Relaxed surfaces of Sm3InRu2 (Cmcm)

Miller indices refer to the conventional cell with roughly a = 5.0 Å, b = 15.2 Å, c = 7.1 Å. A slab's termination, or an adsorbate's site, needn't be the most stable one. Unless it was free, the lattice is the bulk crystal's, which may come from another functional.

A (010) slab with N added as an adsorbate (2 In, 1 N, 4 Ru and 6 Sm atoms), relaxed in RPBE with the first 8 atoms held:
13
Lattice="5.1026 0 0 0 7.2265 0 0 0 20.8325" pbc="T T F"
In 0 5.42 6.372
Sm 2.551 0.163 6.757
Sm 2.551 3.45 6.757
Ru 0 1.807 6.97
Ru 2.551 5.42 9.053
Sm 0 0 9.166
Sm 0 3.613 9.166
Ru 2.551 1.807 9.279
Ru 0.202 5.42 11.467
Sm 2.481 3.733 11.809
Sm 2.481 7.107 11.809
In 5.039 1.807 11.878
N 3.838 5.42 12.537

A (010) slab with N added as an adsorbate (2 In, 1 N, 4 Ru and 6 Sm atoms), relaxed in RPBE with the first 8 atoms held:
13
Lattice="5.1026 0 0 0 7.2265 0 0 0 20.8325" pbc="T T F"
In 0 5.42 6.372
Sm 2.551 0.163 6.757
Sm 2.551 3.45 6.757
Ru 0 1.807 6.97
Ru 2.551 5.42 9.053
Sm 0 0 9.166
Sm 0 3.613 9.166
Ru 2.551 1.807 9.279
Sm 2.551 3.671 11.566
Ru 0 5.741 11.627
Sm 2.551 7.037 11.575
N 0 3.829 11.689
In 0 1.595 12.129

A (010) slab (2 In, 4 Ru and 6 Sm atoms), relaxed in RPBE with the first 8 atoms held:
12
Lattice="5.1026 0 0 0 7.2265 0 0 0 20.8325" pbc="T T F"
In 0 5.42 6.372
Sm 2.551 0.163 6.757
Sm 2.551 3.45 6.757
Ru 0 1.807 6.97
Ru 2.551 5.42 9.053
Sm 0 0 9.166
Sm 0 3.613 9.166
Ru 2.551 1.807 9.279
Ru 0 5.421 11.34
Sm 2.551 3.774 11.595
Sm 2.551 7.066 11.597
In 0 1.806 11.933

A (132) slab (10 In, 20 Ru and 30 Sm atoms), relaxed in r2SCAN+rVV10:
60
Lattice="10.6803 0 0 3.666 10.0466 0 0 0 25.7697" pbc="T T F"
Sm 3.766 1.27 7.079
Sm 7.489 3.837 7.078
In 3.077 4.483 7.127
In 8.207 0.739 7.802
Sm 7.218 7.578 7.785
Sm 11.031 7.414 7.906
Sm 11.003 2.608 8.01
Sm 3.862 7.684 8.144
Ru 5.432 5.118 8.248
Ru 5.51 10.002 8.294
Ru 9.117 5.408 8.365
Ru 9.287 9.793 8.39
In 5.79 2.441 9.398
Ru 8.891 2.533 10.209
Sm 10.571 0.108 10.346
Sm 3.661 4.945 10.287
In 8.994 7.586 10.294
Sm 3.586 0.161 10.391
Sm 10.786 4.94 10.442
Ru 12.633 7.485 10.404
Ru 5.507 7.581 10.382
Sm 7.179 5.026 10.5
Ru 1.7 2.49 10.568
Sm 10.937 9.982 10.675
Ru 5.304 5.011 12.835
Ru 8.927 5.107 12.814
Sm 7.117 7.557 12.849
Ru 9.042 0.034 12.935
In 1.656 0.201 12.863
Sm 3.88 2.442 12.879
Sm 7.173 2.523 12.885
Sm 10.466 2.603 12.891
In 2.01 4.844 12.907
Sm 3.666 7.546 12.885
Sm 10.896 7.534 12.921
Ru 9.086 9.985 12.955
Sm 7.075 5.11 15.094
Ru 1.966 2.555 15.202
Sm 7.168 0.019 15.27
Sm 3.56 0.105 15.328
Sm 3.776 4.937 15.423
Sm 10.76 4.884 15.379
Ru 12.506 7.511 15.388
Ru 5.379 7.606 15.366
Sm 10.685 0.1 15.483
In 9.019 7.505 15.476
Ru 5.455 2.512 15.56
In 8.556 2.604 16.372
Ru 8.725 5.299 17.38
Ru 8.896 9.683 17.404
Ru 12.503 5.089 17.476
Ru 12.58 9.974 17.522
Sm 3.47 7.408 17.625
Sm 3.343 2.437 17.76
Sm 6.981 7.677 17.864
In 6.139 4.306 17.968
Sm 10.794 7.513 17.985
In 0.589 0.563 18.642
Sm 6.857 1.208 18.691
Sm 10.58 3.775 18.691

A (100) slab (10 In, 20 Ru and 30 Sm atoms), relaxed in r2SCAN+rVV10:
60
Lattice="7.0886 0 0 0 15.2161 0 0 0 25.4543" pbc="T T F"
Sm 0.082 5.542 7.525
Sm 3.462 5.542 7.525
Sm 3.626 9.674 7.525
Sm 7.007 9.674 7.525
In 1.772 2.79 7.602
In 5.316 12.426 7.602
Sm 0 0 7.841
Sm 3.544 0 7.841
Ru 5.316 2.339 8.131
Ru 1.772 12.877 8.131
Ru 5.316 7.472 8.21
Ru 1.772 7.744 8.21
In 5.316 5.014 9.99
In 1.772 10.202 9.99
Ru 1.772 5.061 10.107
Ru 5.316 10.155 10.107
Ru 1.772 0.032 10.236
Sm 3.598 2.443 10.221
Sm 7.035 2.443 10.221
Sm 0.054 12.774 10.221
Sm 3.49 12.774 10.221
Ru 5.316 15.184 10.236
Sm 0 7.608 10.416
Sm 3.544 7.608 10.416
Sm 0 0 12.727
Sm 3.544 0 12.727
In 1.772 2.547 12.727
Ru 5.316 2.531 12.727
Sm 0.027 5.128 12.727
Sm 3.517 5.128 12.727
Ru 1.772 7.614 12.727
Ru 5.316 7.602 12.727
Sm 3.571 10.088 12.727
Sm 7.062 10.088 12.727
Ru 1.772 12.685 12.727
In 5.316 12.669 12.727
Sm 0 7.608 15.038
Sm 3.544 7.608 15.038
Ru 1.772 0.032 15.219
Sm 3.598 2.443 15.233
Sm 7.035 2.443 15.233
Sm 0.054 12.774 15.233
Sm 3.49 12.774 15.233
Ru 5.316 15.184 15.219
Ru 1.772 5.061 15.347
Ru 5.316 10.155 15.347
In 5.316 5.014 15.464
In 1.772 10.202 15.464
Ru 5.316 7.472 17.245
Ru 1.772 7.744 17.245
Ru 5.316 2.339 17.324
Ru 1.772 12.877 17.324
Sm 0 0 17.613
Sm 3.544 0 17.613
In 1.772 2.79 17.852
Sm 0.082 5.542 17.929
Sm 3.462 5.542 17.929
Sm 3.626 9.674 17.929
Sm 7.007 9.674 17.929
In 5.316 12.426 17.852

A (131) slab (16 In, 32 Ru and 48 Sm atoms), relaxed in r2SCAN+rVV10 with the first 30 atoms held:
96
Lattice="10.6803 0 0 3.666 15.8644 0 0 0 28.1845" pbc="T T F"
Sm 10.626 1.622 12.371
Sm 7.119 9.555 12.371
Sm 7.173 1.597 12.502
Sm 3.666 9.53 12.502
Sm 3.72 1.573 12.632
Sm 10.893 9.505 12.632
In 1.794 3.951 13.239
In 8.967 11.883 13.239
Ru 5.385 3.965 13.267
Ru 9.018 3.997 13.331
Ru 5.511 11.929 13.331
Ru 12.558 11.897 13.267
Sm 7.119 6.243 14.034
Sm 3.612 14.175 14.034
Sm 3.666 6.362 14.092
Sm 10.839 14.295 14.092
Sm 10.893 6.482 14.15
Sm 7.386 14.414 14.15
Ru 1.821 0.795 14.853
Ru 5.454 0.828 14.918
In 9.045 0.842 14.945
Ru 8.994 8.728 14.853
In 5.538 8.774 14.945
Ru 12.627 8.76 14.918
Sm 7.119 3.22 15.552
Sm 3.612 11.152 15.552
Sm 3.666 3.195 15.683
Sm 10.839 11.127 15.683
Sm 10.893 3.17 15.813
Sm 7.386 11.102 15.813
Sm 7.21 3.908 7.8
Sm 4.149 11.644 7.912
Sm 10.787 3.333 8.077
In 3.53 3.63 8.102
In 10.448 11.48 8.255
Sm 3.367 0.164 9.02
Ru 5.453 5.447 9.045
Ru 12.617 13.098 8.954
Ru 9.047 5.554 9.082
Sm 7.187 8.139 9.122
Ru 5.307 13.822 9.123
Sm 10.816 7.845 9.179
Sm 14.19 15.823 9.321
Sm 3.831 7.77 9.444
Sm 10.872 15.689 9.356
In 5.455 2.33 9.944
In 12.671 10.345 9.883
Ru 8.876 2.396 9.974
Ru 1.747 2.393 10.116
Ru 5.205 10.185 10.14
Ru 9.23 9.937 10.209
Sm 7.306 12.32 10.256
Sm 10.759 4.778 10.951
Sm 3.669 4.871 11.005
Sm 10.882 12.822 11.024
Sm 7.219 4.724 11.087
Sm 3.698 12.667 11.127
Ru 9.009 15.226 11.513
In 8.966 7.272 11.602
In 5.744 14.951 11.611
Ru 1.921 7.161 11.716
Ru 5.52 7.185 11.712
Ru 12.54 15.139 11.674
Ru 1.965 5.518 16.51
Ru 8.985 13.471 16.473
Ru 12.584 13.495 16.468
In 8.761 5.706 16.574
In 5.539 13.385 16.583
Ru 5.497 5.431 16.672
Sm 3.62 0.069 17.097
Sm 10.807 7.99 17.058
Sm 0.08 0.015 17.233
Sm 3.623 7.835 17.161
Sm 10.836 15.786 17.179
Sm 7.2 8.337 17.929
Ru 9.3 10.472 18.044
Ru 5.275 10.72 17.975
Ru 9.092 2.4 18.069
Ru 1.963 2.396 18.21
In 5.384 2.463 18.24
In 12.515 10.312 18.301
Sm 10.675 12.886 18.741
Sm 3.633 4.968 18.829
Sm 10.996 4.834 18.863
Sm 3.689 12.812 19.005
Ru 9.199 6.835 19.061
Sm 7.318 12.518 19.062
Ru 5.458 15.103 19.103
Ru 9.052 15.21 19.139
Sm 7.472 4.628 19.164
Ru 1.889 7.559 19.23
In 4.057 9.177 19.929
In 7.309 1.162 20.083
Sm 10.732 1.46 20.108
Sm 10.356 9.013 20.272
Sm 3.629 0.885 20.385
